Relaxed structures from a DFT study of interstitial Zn in Si (Fd-3m)

They can include metastable forms and reference structures, such as a clean host or a free molecule. Learned potentials proposed many of the starting structures, and made any amorphous part.

A periodic cell (Si256Zn, charge +2), relaxed in HSE06:
257
Lattice="-10.8781 10.8781 10.8781 10.8781 -10.8781 10.8781 10.8781 10.8781 -10.8781" pbc="T T T"
Si 12.172 9.453 -6.864
Si 13.597 8.111 -5.439
Si 8.147 8.158 -5.442
Si 10.83 10.878 -5.44
Si 8.147 13.599 -5.437
Si 6.794 6.796 -4.077
Si 12.219 6.784 -4.061
Si 9.503 9.5 -4.061
Si 6.789 12.237 -4.08
Si 2.72 5.439 -2.722
Si 8.156 5.437 -2.722
Si 13.6 5.428 -2.719
Si 10.867 8.149 -2.71
Si 5.436 8.161 -2.722
Si 2.719 10.878 -2.719
Si 8.147 10.881 -2.719
Si 5.434 13.599 -2.719
Si 14.956 1.359 -1.36
Si 6.797 4.078 -1.364
Si 12.235 4.074 -1.358
Si 17.675 4.076 -1.361
Si 4.076 6.803 -1.364
Si 9.508 6.789 -1.351
Si 1.36 9.519 -1.36
Si 6.794 9.515 -1.358
Si 4.078 12.237 -1.36
Si 1.362 14.953 -1.364
Si 6.795 14.956 -1.361
Si 14.945 6.779 -1.34
Si 12.219 9.5 -1.345
Si 9.498 12.226 -1.34
Si 10.879 0.001 -0.001
Si 16.315 -0.001 -0.001
Si 2.722 2.72 -0.012
Si 8.169 2.725 -0.011
Si 13.598 2.718 0
Si 19.035 2.717 -0.002
Si 0.002 5.441 -0.002
Si 5.445 5.449 -0.011
Si 10.88 5.437 0.001
Si 16.323 5.429 0.01
Si 2.72 8.16 -0.001
Si 8.156 8.161 0.001
Si 0.001 10.877 0
Si 5.437 10.879 0
Si 2.718 13.596 -0.001
Si 8.148 13.604 0.01
Si 5.436 16.315 -0.002
Si 2.716 19.036 -0.012
Si 6.818 1.348 1.339
Si 1.341 1.378 1.345
Si 4.067 4.099 1.34
Si 1.371 17.657 1.339
Si 14.956 -1.359 1.359
Si 12.238 1.359 1.359
Si 17.672 1.363 1.357
Si 9.521 4.078 1.361
Si 14.954 4.075 1.363
Si 1.356 6.804 1.357
Si 6.797 6.802 1.361
Si 12.235 6.796 1.364
Si -1.356 9.521 1.363
Si 4.078 9.519 1.359
Si 9.516 9.515 1.364
Si 1.36 12.237 1.359
Si 6.794 12.235 1.363
Si -1.359 14.954 1.361
Si 4.082 14.953 1.357
Si 10.88 -2.718 2.721
Si 16.312 -2.72 2.718
Si 2.719 0 2.672
Si 8.169 0.003 2.718
Si 13.597 0 2.719
Si 19.025 -0.003 2.718
Si -0.011 2.73 2.709
Si 10.882 2.72 2.718
Si 16.314 2.717 2.721
Si 5.503 2.783 2.655
Si -2.722 5.441 2.722
Si 8.168 5.449 2.713
Si 13.598 5.439 2.721
Si 2.722 5.45 2.718
Si 0.002 8.161 2.721
Si 5.439 8.163 2.718
Si 10.88 8.161 2.722
Si -2.72 10.877 2.721
Si 2.719 10.878 2.719
Si 8.158 10.879 2.721
Si -0.001 13.593 2.718
Si 5.437 13.595 2.721
Si 2.716 16.306 2.718
Si -0.064 18.973 2.655
Si 4.144 1.425 4.014
Si 14.956 -4.08 4.08
Si 6.813 -1.378 4.061
Si 12.24 -1.36 4.079
Si 17.668 -1.359 4.08
Si -1.375 1.378 4.061
Si 9.527 1.359 4.08
Si 14.954 1.36 4.079
Si 1.341 4.094 4.061
Si 6.818 4.099 4.091
Si 12.238 4.08 4.08
Si 17.672 4.082 4.076
Si -1.363 6.804 4.076
Si 4.078 6.808 4.08
Si 9.522 6.803 4.082
Si -4.079 9.519 4.08
Si 1.359 9.521 4.079
Si 6.799 9.519 4.08
Si -1.361 12.237 4.08
Si 4.079 12.235 4.079
Si 1.36 14.948 4.079
Si -4.084 14.953 4.082
Si 6.801 14.952 4.076
Si -1.38 17.657 4.091
Si 10.879 -5.439 5.44
Si 16.315 -5.439 5.438
Si 8.17 -2.721 5.441
Si 13.597 -2.72 5.439
Zn 2.719 -0.001 5.439
Si 5.486 0 5.439
Si 10.884 0 5.439
Si 16.31 0 5.439
Si 8.169 2.72 5.436
Si 13.597 2.72 5.439
Si 2.719 2.767 5.439
Si -5.441 5.439 5.44
Si 10.879 5.439 5.438
Si -0.001 5.45 5.441
Si 5.44 5.45 5.436
Si -2.72 8.16 5.44
Si 2.719 8.165 5.439
Si 8.158 8.16 5.438
Si -5.439 10.878 5.439
Si -0.001 10.878 5.439
Si 5.439 10.878 5.439
Si -2.72 13.596 5.438
Si 2.719 13.591 5.439
Si 8.158 13.596 5.44
Si -0.001 16.306 5.436
Si 5.44 16.306 5.441
Si 14.956 -6.799 6.798
Si 6.819 -4.1 6.787
Si 12.238 -4.08 6.798
Si 9.527 -1.359 6.798
Si 14.954 -1.36 6.799
Si 6.813 1.378 6.817
Si 12.24 1.36 6.799
Si -1.38 4.099 6.787
Si 4.097 4.094 6.817
Si 9.523 4.082 6.801
Si 14.956 4.08 6.798
Si -4.084 6.803 6.795
Si 1.36 6.808 6.798
Si 6.801 6.804 6.801
Si 12.238 6.798 6.798
Si -1.361 9.519 6.798
Si 4.079 9.521 6.799
Si 9.518 9.519 6.798
Si -4.08 12.237 6.798
Si 1.359 12.235 6.799
Si 6.799 12.237 6.798
Si 4.078 14.948 6.798
Si -1.363 14.953 6.801
Si 4.144 -1.425 6.864
Si 1.295 1.424 6.863
Si 8.169 -5.45 8.164
Si 5.503 -2.784 8.222
Si 10.882 -2.72 8.159
Si 2.719 0 8.206
Si 8.169 -0.003 8.159
Si 5.449 2.73 8.169
Si 10.88 2.717 8.156
Si -0.064 2.783 8.222
Si -2.73 5.449 8.164
Si 8.16 5.441 8.156
Si 13.596 5.439 8.156
Si 2.716 5.451 8.159
Si -5.442 8.161 8.156
Si -0.001 8.163 8.159
Si 5.436 8.161 8.156
Si 10.877 8.158 8.154
Si -2.72 10.879 8.157
Si 2.719 10.878 8.159
Si 8.158 10.877 8.156
Si -5.439 13.599 8.154
Si 0.002 13.595 8.156
Si 5.439 13.593 8.159
Si 12.235 -6.797 9.513
Si 9.521 -4.078 9.517
Si 6.818 -1.348 9.538
Si 4.097 1.378 9.533
Si 9.523 1.363 9.52
Si 1.371 4.099 9.538
Si 6.808 4.089 9.528
Si -6.796 6.796 9.513
Si -1.359 6.802 9.517
Si 4.082 6.804 9.521
Si 9.519 6.8 9.515
Si -4.078 9.515 9.513
Si 1.36 9.519 9.518
Si 6.794 9.521 9.514
Si -6.8 12.237 9.509
Si -1.356 12.235 9.514
Si 2.722 -2.721 10.889
Si 8.168 -2.726 10.888
Si -0.001 0.003 10.889
Si 5.44 -0.003 10.889
Si 2.716 2.721 10.889
Si 8.16 2.717 10.88
Si -0.006 5.449 10.888
Si 5.436 5.441 10.88
Si 10.872 5.428 10.867
Si -2.718 8.161 10.876
Si 2.718 8.16 10.878
Si 8.148 8.153 10.867
Si -5.439 10.881 10.867
Si 10.877 10.875 10.867
Si 9.508 -6.789 12.228
Si 6.797 -4.078 12.241
Si 4.078 -1.359 12.247
Si 1.36 1.359 12.247
Si 6.801 1.363 12.242
Si -1.359 4.078 12.241
Si 4.082 4.082 12.243
Si -4.07 6.789 12.228
Si 1.362 6.803 12.242
Si 6.795 6.8 12.239
Si -6.781 9.5 12.223
Si -1.356 9.515 12.235
Si 9.498 9.53 12.218
Si 5.439 -2.72 13.602
Si 2.719 0 13.604
Si -0.001 2.72 13.602
Si 5.436 2.717 13.6
Si -2.718 5.437 13.6
Si 2.718 5.439 13.599
Si 8.148 5.429 13.591
Si -5.43 8.148 13.587
Si -6.781 6.784 14.939
Si 4.078 -4.08 14.958
Si 1.359 -1.36 14.96
Si -1.361 1.359 14.958
Si 4.079 1.36 14.96
Si 1.36 4.08 14.958
Si -1.355 6.796 14.954
Si 2.719 -2.72 16.317
Si -0.001 0 16.317
Si 2.719 2.72 16.317
Si 4.079 -1.36 17.674
Si 1.359 1.36 17.674
Si -1.356 4.075 17.674
Si 2.719 0 19.03
Si 0.002 2.717 19.034
Si 1.36 -1.359 20.387
Si -1.363 1.363 20.391

A periodic cell (Si256Zn, charge +1, net moment 1 μB), relaxed in HSE06:
257
Lattice="-10.8781 10.8781 10.8781 10.8781 -10.8781 10.8781 10.8781 10.8781 -10.8781" pbc="T T T"
Si 8.153 8.154 -5.435
Si 9.517 4.076 -4.077
Si 6.794 6.795 -4.075
Si 12.232 6.777 -4.058
Si 4.075 9.518 -4.077
Si 9.506 9.507 -4.065
Si 6.776 12.232 -4.058
Si 10.879 2.717 -2.718
Si 8.161 5.439 -2.72
Si 13.602 5.427 -2.707
Si 5.438 8.161 -2.72
Si 10.88 8.156 -2.711
Si 2.717 10.879 -2.718
Si 8.155 10.881 -2.711
Si 5.426 13.603 -2.707
Si 9.518 1.359 -1.36
Si 14.953 1.36 -1.362
Si 6.802 4.08 -1.36
Si 12.236 4.073 -1.353
Si 4.079 6.803 -1.36
Si 9.517 6.797 -1.356
Si 1.358 9.519 -1.36
Si 6.796 9.518 -1.356
Si 4.072 12.237 -1.353
Si 2.782 2.783 -0.063
Si 5.447 0.003 -0.003
Si 10.877 0 0
Si 8.161 2.721 -0.001
Si 13.596 2.716 0.004
Si 0.002 5.447 -0.003
Si 10.879 5.438 0.002
Si 5.451 5.451 -0.005
Si 2.72 8.162 -0.001
Si 8.162 8.162 0.001
Si -0.001 10.878 0
Si 5.437 10.879 0.002
Si 2.715 13.597 0.004
Si 1.423 1.424 1.296
Si 17.661 1.371 1.348
Si 1.37 17.662 1.348
Si 9.519 -1.359 1.361
Si 14.951 -1.36 1.359
Si 6.803 1.36 1.359
Si 12.236 1.359 1.361
Si 4.1 4.101 1.365
Si 9.518 4.079 1.361
Si 14.953 4.081 1.36
Si 1.359 6.804 1.359
Si 6.805 6.805 1.361
Si 12.236 6.799 1.361
Si -1.359 9.52 1.361
Si 4.078 9.519 1.361
Si 9.519 9.519 1.361
Si 1.358 12.236 1.361
Si 6.798 12.237 1.361
Si -1.361 14.952 1.359
Si 4.081 14.954 1.36
Si 5.447 -2.722 2.723
Si 10.877 -2.719 2.72
Zn -0.001 0 2.72
Si 2.759 0 2.72
Si 8.161 0 2.72
Si 13.594 0 2.72
Si 18.995 0 2.72
Si 5.447 2.722 2.716
Si 10.877 2.719 2.72
Si 16.308 2.722 2.723
Si -0.001 2.76 2.72
Si -2.723 5.447 2.723
Si 2.721 5.447 2.716
Si 8.16 5.44 2.718
Si 13.595 5.44 2.721
Si -0.001 8.161 2.72
Si 5.439 8.161 2.718
Si 10.877 8.159 2.72
Si -2.72 10.878 2.72
Si 2.718 10.878 2.72
Si 8.158 10.878 2.72
Si -0.001 13.595 2.72
Si 5.439 13.595 2.721
Si 2.721 16.309 2.723
Si -0.001 18.996 2.72
Si 9.518 -4.079 4.078
Si 14.953 -4.082 4.08
Si 1.423 -1.424 4.144
Si 6.804 -1.36 4.08
Si 12.236 -1.359 4.078
Si 17.662 -1.371 4.091
Si -1.425 1.424 4.144
Si 4.093 1.371 4.091
Si 9.519 1.359 4.078
Si 14.951 1.36 4.08
Si 1.37 4.094 4.091
Si 6.802 4.081 4.08
Si 12.236 4.079 4.078
Si -1.361 6.804 4.08
Si 4.081 6.802 4.08
Si 9.518 6.799 4.078
Si -4.08 9.519 4.078
Si 1.358 9.52 4.078
Si 6.798 9.519 4.078
Si -1.359 12.236 4.078
Si 4.078 12.237 4.079
Si 1.359 14.952 4.08
Si -1.372 17.662 4.091
Si 10.879 -5.438 5.437
Si 8.161 -2.721 5.44
Si 13.596 -2.716 5.435
Si 5.447 -0.003 5.442
Si 10.877 0 5.439
Si 16.308 0.003 5.442
Si 2.723 2.724 5.443
Si 8.158 2.716 5.435
Si 13.593 2.721 5.44
Si -0.004 5.447 5.442
Si 5.438 5.439 5.436
Si 10.876 5.438 5.437
Si -2.721 8.162 5.44
Si 2.715 8.159 5.435
Si 8.157 8.157 5.436
Si -5.439 10.879 5.437
Si -0.001 10.878 5.439
Si 5.437 10.877 5.437
Si -2.717 13.597 5.435
Si 2.72 13.594 5.44
Si 0.002 16.309 5.442
Si 2.782 -2.783 5.503
Si -0.001 0 5.48
Si -2.784 2.783 5.503
Si 9.517 -6.797 6.795
Si 6.802 -4.08 6.8
Si 12.236 -4.073 6.792
Si 4.1 -1.354 6.82
Si 9.518 -1.359 6.799
Si 1.37 1.371 6.814
Si 6.801 1.36 6.801
Si 12.236 1.359 6.799
Si -1.355 4.101 6.82
Si 4.082 4.083 6.803
Si 9.519 4.073 6.792
Si 14.953 4.08 6.799
Si -4.081 6.803 6.799
Si 1.359 6.802 6.801
Si 6.797 6.798 6.795
Si 12.237 6.797 6.795
Si -6.797 9.518 6.795
Si -1.36 9.519 6.799
Si 4.072 9.519 6.792
Si 9.517 9.518 6.793
Si -4.074 12.237 6.792
Si 1.358 12.237 6.799
Si 6.796 12.238 6.795
Si 4.079 14.953 6.799
Si 13.602 -5.427 8.146
Si 8.153 5.427 8.146
Si 5.426 8.154 8.146
Si -5.428 13.603 8.146
Si 8.161 -5.439 8.159
Si 5.451 -2.725 8.171
Si 10.879 -2.718 8.158
Si 2.721 -0.003 8.167
Si 8.16 -0.001 8.16
Si -0.004 2.722 8.167
Si 5.438 2.717 8.159
Si 10.876 2.717 8.158
Si 2.716 5.439 8.158
Si 13.594 5.439 8.159
Si -2.725 5.451 8.171
Si -5.44 8.161 8.159
Si -0.002 8.161 8.16
Si 10.874 8.156 8.15
Si -2.718 10.879 8.157
Si 2.717 10.877 8.157
Si 8.155 10.875 8.15
Si 5.438 13.595 8.159
Si 6.794 -6.795 9.514
Si 12.232 -6.777 9.497
Si 4.079 -4.08 9.522
Si 9.517 -4.076 9.516
Si 1.359 -1.36 9.524
Si 6.805 -1.359 9.525
Si -1.361 1.36 9.524
Si 4.081 1.36 9.522
Si 9.518 1.359 9.519
Si -4.081 4.08 9.522
Si 1.359 4.081 9.522
Si 6.797 4.075 9.518
Si 12.237 4.076 9.516
Si -6.796 6.795 9.514
Si -1.36 6.805 9.525
Si 4.075 6.798 9.518
Si 9.523 6.777 9.497
Si -4.077 9.518 9.516
Si 1.358 9.519 9.519
Si 6.777 9.524 9.497
Si -6.778 12.232 9.497
Si 8.094 8.095 10.815
Si 8.153 -8.154 10.874
Si 5.438 -5.439 10.881
Si 2.72 -2.721 10.882
Si 8.162 -2.719 10.882
Si -0.001 0 10.881
Si 5.439 -0.001 10.88
Si -2.721 2.721 10.882
Si 2.715 2.716 10.879
Si 8.157 2.716 10.877
Si -5.44 5.439 10.881
Si -0.002 5.44 10.88
Si 5.426 5.427 10.873
Si 10.874 5.431 10.875
Si -8.155 8.154 10.874
Si -2.72 8.162 10.882
Si 2.715 8.157 10.877
Si 5.43 10.875 10.875
Si 9.506 -6.784 12.227
Si 6.796 -4.076 12.238
Si 4.078 -1.359 12.239
Si 1.358 1.359 12.239
Si 6.798 1.359 12.239
Si -1.36 4.079 12.239
Si 4.072 4.073 12.239
Si -4.077 6.797 12.238
Si 1.358 6.799 12.239
Si 6.777 6.777 12.243
Si -6.785 9.507 12.227
Si 9.453 9.454 12.174
Si 5.437 -2.718 13.599
Si 2.718 0 13.598
Si -0.001 2.719 13.598
Si 5.437 2.717 13.597
Si -2.718 5.438 13.599
Si 2.717 5.438 13.597
Si 8.155 5.431 13.595
Si 5.43 8.156 13.595
Si 6.777 -6.777 14.952
Si 4.072 -4.073 14.957
Si 1.358 -1.359 14.956
Si -1.359 1.359 14.956
Si 4.078 1.359 14.957
Si -4.074 4.073 14.957
Si 1.358 4.079 14.957
Si 6.796 4.076 14.958
Si -6.778 6.777 14.952
Si 5.426 -5.427 16.322
Si 2.715 -2.716 16.317
Si -0.001 0 16.314
Si -2.717 2.716 16.317
Si 2.72 2.721 16.314
Si -5.428 5.427 16.322
Si 5.438 5.439 16.314
Si 1.359 1.36 17.672
Si 4.079 4.08 17.673
Si 2.721 0.003 19.028
Si 0.002 2.722 19.029
Si 1.37 -1.371 20.382
Si -1.372 1.371 20.382
Si -0.001 0 21.716

A periodic cell (Si256Zn), relaxed in HSE06:
257
Lattice="-10.8781 10.8781 10.8781 10.8781 -10.8781 10.8781 10.8781 10.8781 -10.8781" pbc="T T T"
Si 10.881 5.434 -5.435
Si 8.159 8.159 -5.44
Si 9.52 4.077 -4.077
Si 14.959 4.075 -4.077
Si 6.799 6.8 -4.08
Si 12.237 6.776 -4.056
Si 4.076 9.52 -4.077
Si 9.512 9.513 -4.064
Si 6.775 12.238 -4.056
Si 10.879 2.717 -2.718
Si 16.318 2.716 -2.718
Si 8.161 5.441 -2.721
Si 13.601 5.425 -2.706
Si 5.44 8.162 -2.721
Si 10.881 8.154 -2.714
Si 2.716 10.879 -2.718
Si 8.154 10.882 -2.714
Si 5.424 13.602 -2.706
Si 9.518 1.359 -1.359
Si 6.802 4.082 -1.362
Si 12.238 4.07 -1.351
Si 4.081 6.803 -1.362
Si 9.52 6.796 -1.358
Si 1.358 9.519 -1.359
Si 6.796 9.52 -1.358
Si 4.07 12.239 -1.351
Si 2.781 2.782 -0.063
Si 5.443 0.003 -0.004
Si 10.877 0 0.001
Si 8.16 2.721 -0.001
Si 13.598 2.714 0.006
Si 0.003 5.444 -0.004
Si 10.879 5.437 0.002
Si 5.452 5.453 -0.004
Si 2.72 8.161 -0.001
Si 8.163 8.164 -0.002
Si -0.001 10.878 0.001
Si 5.436 10.879 0.002
Si 2.713 13.599 0.005
Si 1.42 1.421 1.299
Si 9.517 -1.358 1.362
Si 6.8 1.361 1.359
Si 12.237 1.357 1.362
Si 17.661 1.365 1.355
Si 4.101 4.102 1.36
Si 9.519 4.079 1.361
Si 14.955 4.081 1.362
Si 1.36 6.801 1.359
Si 6.807 6.807 1.358
Si 12.236 6.799 1.361
Si -1.359 9.518 1.362
Si 4.078 9.519 1.361
Si 9.52 9.52 1.36
Si 1.357 12.238 1.362
Si 6.798 12.237 1.361
Si 4.08 14.955 1.362
Si 1.364 17.662 1.355
Si 5.443 -2.724 2.723
Si 10.877 -2.718 2.72
Zn -0.001 0 2.72
Si 2.753 0 2.72
Si 8.157 0 2.72
Si 13.597 0 2.72
Si 19.002 0 2.72
Si 5.443 2.723 2.716
Si 10.877 2.718 2.72
Si 16.311 2.723 2.723
Si -0.001 2.753 2.72
Si -2.724 5.444 2.723
Si 2.723 5.444 2.716
Si 8.16 5.441 2.718
Si 13.594 5.441 2.721
Si -0.001 8.158 2.72
Si 5.44 8.161 2.718
Si 10.877 8.16 2.72
Si -2.719 10.878 2.72
Si 2.717 10.878 2.72
Si 8.159 10.878 2.72
Si -0.001 13.598 2.72
Si 5.44 13.595 2.721
Si 2.723 16.312 2.723
Si -0.001 19.002 2.72
Si 9.518 -4.079 4.079
Si 1.42 -1.421 4.141
Si 6.8 -1.361 4.081
Si 12.237 -1.358 4.077
Si 17.661 -1.365 4.085
Si -1.422 1.421 4.141
Si 4.094 1.365 4.085
Si 9.517 1.357 4.077
Si 14.954 1.361 4.081
Si 1.364 4.094 4.085
Si 6.8 4.081 4.077
Si 12.236 4.079 4.079
Si -1.362 6.801 4.081
Si 4.08 6.801 4.077
Si 9.518 6.799 4.078
Si -4.08 9.519 4.079
Si 1.357 9.518 4.077
Si 6.798 9.519 4.078
Si -1.359 12.238 4.077
Si 4.078 12.237 4.079
Si 1.36 14.955 4.081
Si -1.366 17.661 4.085
Si 10.879 -5.437 5.437
Si 16.318 -5.437 5.436
Si 8.16 -2.721 5.44
Si 13.598 -2.714 5.434
Si 5.443 -0.004 5.443
Si 10.877 0 5.438
Si 16.311 0.003 5.443
Si 2.718 2.718 5.438
Si 8.156 2.714 5.434
Si 13.594 2.721 5.44
Si -0.005 5.444 5.443
Si 5.436 5.437 5.436
Si 10.876 5.437 5.437
Si -2.722 8.161 5.44
Si 2.713 8.157 5.434
Si 8.156 8.157 5.437
Si -5.438 10.879 5.437
Si -0.001 10.878 5.438
Si 5.436 10.876 5.437
Si -2.715 13.599 5.434
Si 2.72 13.595 5.44
Si 2.782 -2.783 5.502
Si -0.001 0 5.473
Si -2.784 2.782 5.502
Si 9.52 -6.797 6.797
Si 14.959 -6.797 6.795
Si 6.802 -4.082 6.801
Si 12.238 -4.071 6.79
Si 4.101 -1.36 6.822
Si 9.519 -1.359 6.798
Si 1.364 1.365 6.814
Si 6.8 1.357 6.801
Si 12.236 1.359 6.798
Si -1.361 4.102 6.822
Si 4.077 4.078 6.798
Si 9.516 4.07 6.79
Si 14.952 4.082 6.801
Si -4.083 6.803 6.801
Si 1.356 6.801 6.801
Si 6.795 6.796 6.795
Si 12.235 6.796 6.797
Si -6.798 9.52 6.797
Si -1.36 9.519 6.798
Si 4.07 9.517 6.79
Si 9.516 9.517 6.797
Si -4.072 12.239 6.79
Si 1.358 12.237 6.798
Si 6.796 12.235 6.797
Si 13.601 -5.426 8.145
Si 8.153 5.425 8.145
Si 5.424 8.154 8.145
Si -5.426 13.602 8.145
Si 10.881 -8.155 8.153
Si 8.161 -5.441 8.16
Si 5.452 -2.724 8.172
Si 10.879 -2.717 8.157
Si 2.723 -0.004 8.164
Si 8.16 -0.002 8.161
Si -0.005 2.723 8.164
Si 5.436 2.716 8.157
Si 10.876 2.717 8.157
Si 2.715 5.437 8.157
Si 13.593 5.441 8.16
Si -2.725 5.453 8.172
Si -5.442 8.162 8.16
Si -0.002 8.161 8.161
Si 10.874 8.154 8.153
Si -2.718 10.879 8.157
Si 2.716 10.876 8.157
Si 8.154 10.874 8.153
Si 6.799 -6.8 9.519
Si 12.237 -6.776 9.496
Si 4.081 -4.082 9.523
Si 9.52 -4.078 9.516
Si 1.36 -1.361 9.521
Si 6.807 -1.361 9.527
Si -1.362 1.361 9.521
Si 4.08 1.357 9.52
Si 9.518 1.358 9.519
Si -4.083 4.081 9.523
Si 1.356 4.081 9.52
Si 6.795 4.075 9.516
Si 12.235 4.077 9.516
Si -6.801 6.8 9.519
Si -1.362 6.807 9.527
Si 4.074 6.796 9.516
Si 9.518 6.776 9.496
Si -4.078 9.52 9.516
Si 1.358 9.519 9.519
Si 6.775 9.518 9.496
Si -6.777 12.238 9.496
Si 4.076 12.235 9.516
Si 8.095 8.095 10.815
Si 8.159 -8.16 10.879
Si 5.44 -5.441 10.882
Si 2.72 -2.721 10.881
Si 8.163 -2.721 10.884
Si -0.001 0 10.878
Si 5.44 -0.002 10.88
Si -2.722 2.721 10.881
Si 2.713 2.714 10.877
Si 8.156 2.717 10.877
Si -5.442 5.441 10.882
Si -0.002 5.441 10.88
Si 5.424 5.425 10.874
Si 10.874 5.434 10.874
Si -8.16 8.159 10.879
Si -2.722 8.164 10.884
Si 2.716 8.157 10.877
Si 5.433 10.874 10.874
Si 9.512 -6.784 12.233
Si 6.796 -4.078 12.24
Si 4.078 -1.359 12.239
Si 1.357 1.357 12.238
Si 6.798 1.358 12.239
Si -1.36 4.079 12.239
Si 4.07 4.07 12.237
Si 9.516 4.077 12.237
Si -4.078 6.796 12.24
Si 1.358 6.799 12.239
Si 6.775 6.776 12.238
Si -6.785 9.513 12.233
Si 4.076 9.517 12.237
Si 9.456 9.457 12.177
Si 5.436 -2.717 13.599
Si 2.717 0 13.598
Si -0.001 2.718 13.598
Si 5.436 2.717 13.596
Si -2.718 5.437 13.599
Si 2.716 5.437 13.596
Si 8.154 5.434 13.594
Si 5.433 8.154 13.594
Si 6.775 -6.776 14.957
Si 4.07 -4.071 14.959
Si 1.357 -1.358 14.958
Si -1.359 1.357 14.958
Si 4.078 1.359 14.956
Si -4.072 4.07 14.959
Si 1.358 4.079 14.956
Si 6.796 4.077 14.955
Si -6.777 6.776 14.957
Si 4.076 6.796 14.955
Si 5.424 -5.426 16.321
Si 2.713 -2.714 16.319
Si -0.001 0 16.318
Si -2.715 2.714 16.319
Si 2.72 2.721 16.315
Si -5.426 5.425 16.321
Si 1.36 1.361 17.675
Si 2.723 0.003 19.031
Si 1.364 -1.365 20.381
Si -1.366 1.365 20.381
Si -0.001 0 21.722
